Relaxed structures: CsRbFCl

Films of CsRbFCl with (110) faces were cut to different thicknesses. Each has the bulk's composition, and bare surfaces. Indices refer to the conventional cell of the ordered crystal (P4mm). The in-plane lattice was held at the bulk's, and all atoms relaxed.

CsRbFCl (P4mm), relaxed in LDA (CP2K):
{"group": "P4mm", "cell": {"a": 4.271, "c": 6.779}, "sites": [["Cl", "1b", 0.5, 0.5, 0.495], ["Cs", "1b", 0.5, 0.5, 0.0071], ["F", "1a", 0, 0, 0.9578], ["Rb", "1a", 0, 0, 0.5733]]}

The (110) surface of CsRbFCl (P4mm), 6.3 Å film, relaxed in PBE (GPAW):
8
Lattice="7.1596 0 0 0 6.3099 0 0 0 16.154" pbc="T T F"
Cl 3.568 0 6.364
Rb 3.028 3.155 6.512
Cs 7.085 0 6.565
F 0.4 3.155 6.83
F 0.4 0 9.324
Rb 3.028 0 9.642
Cs 7.085 3.155 9.589
Cl 3.568 3.155 9.79

The (110) surface of CsRbFCl (P4mm), 6.3 Å film, relaxed in LDA (CP2K):
8
Lattice="6.7815 0 0 0 6.0391 0 0 0 16.154" pbc="T T F"
Cl 3.382 0 6.476
Rb 2.891 3.02 6.54
Cs 6.727 0 6.63
F 0.338 3.02 6.847
F 0.338 0 9.306
Cs 6.727 3.02 9.524
Rb 2.891 0 9.614
Cl 3.382 3.02 9.678

The (110) surface of CsRbFCl (P4mm), 9.5 Å film, relaxed in PBE (GPAW):
12
Lattice="7.1596 0 0 0 6.3099 0 0 0 19.308" pbc="T T F"
Cl 3.562 0 6.36
Rb 3.017 3.155 6.395
Cs 7.075 0 6.741
F 0.417 3.155 6.798
F 0.342 0 9.654
Rb 3.086 0 9.654
Cl 3.595 3.155 9.654
Cs 7.08 3.155 9.654
F 0.417 3.155 12.51
Cs 7.075 0 12.567
Cl 3.562 0 12.948
Rb 3.017 3.155 12.913

The (110) surface of CsRbFCl (P4mm), 9.5 Å film, relaxed in LDA (CP2K):
12
Lattice="6.7815 0 0 0 6.0391 0 0 0 19.308" pbc="T T F"
Cl 3.389 0 6.515
Rb 2.887 3.02 6.509
Cs 6.725 0 6.869
F 0.368 3.02 6.906
F 0.281 0 9.654
Rb 2.929 0 9.654
Cl 3.368 3.02 9.654
Cs 6.697 3.02 9.654
Cs 6.725 0 12.438
F 0.368 3.02 12.402
Cl 3.389 0 12.793
Rb 2.887 3.02 12.799

The (110) surface of CsRbFCl (P4mm), 12.6 Å film, relaxed in PBE (GPAW):
16
Lattice="7.1596 0 0 0 6.3099 0 0 0 22.462" pbc="T T F"
Cl 3.522 0 6.293
Rb 2.97 3.155 6.384
Cs 7.037 0 6.778
F 0.389 3.155 6.91
F 0.386 0 9.634
Rb 3.106 0 9.585
Cl 3.631 3.155 9.618
Cs 7.122 3.155 9.757
Cs 7.122 0 12.705
Cl 3.631 0 12.844
F 0.386 3.155 12.828
Rb 3.106 3.155 12.877
F 0.389 0 15.552
Cs 7.037 3.155 15.684
Rb 2.97 0 16.078
Cl 3.522 3.155 16.169

The (110) surface of CsRbFCl (P4mm), 12.6 Å film, relaxed in LDA (CP2K):
16
Lattice="6.7815 0 0 0 6.0391 0 0 0 22.462" pbc="T T F"
Cl 3.34 0 6.517
Rb 2.833 3.02 6.554
Cs 6.68 0 6.981
F 0.334 3.02 7.083
F 0.334 0 9.728
Rb 2.961 0 9.662
Cl 3.433 3.02 9.668
Cs 6.76 3.02 9.839
Cs 6.76 0 12.623
F 0.334 3.02 12.734
Cl 3.433 0 12.794
Rb 2.961 3.02 12.8
F 0.334 0 15.379
Cs 6.68 3.02 15.481
Rb 2.833 0 15.908
Cl 3.34 3.02 15.945
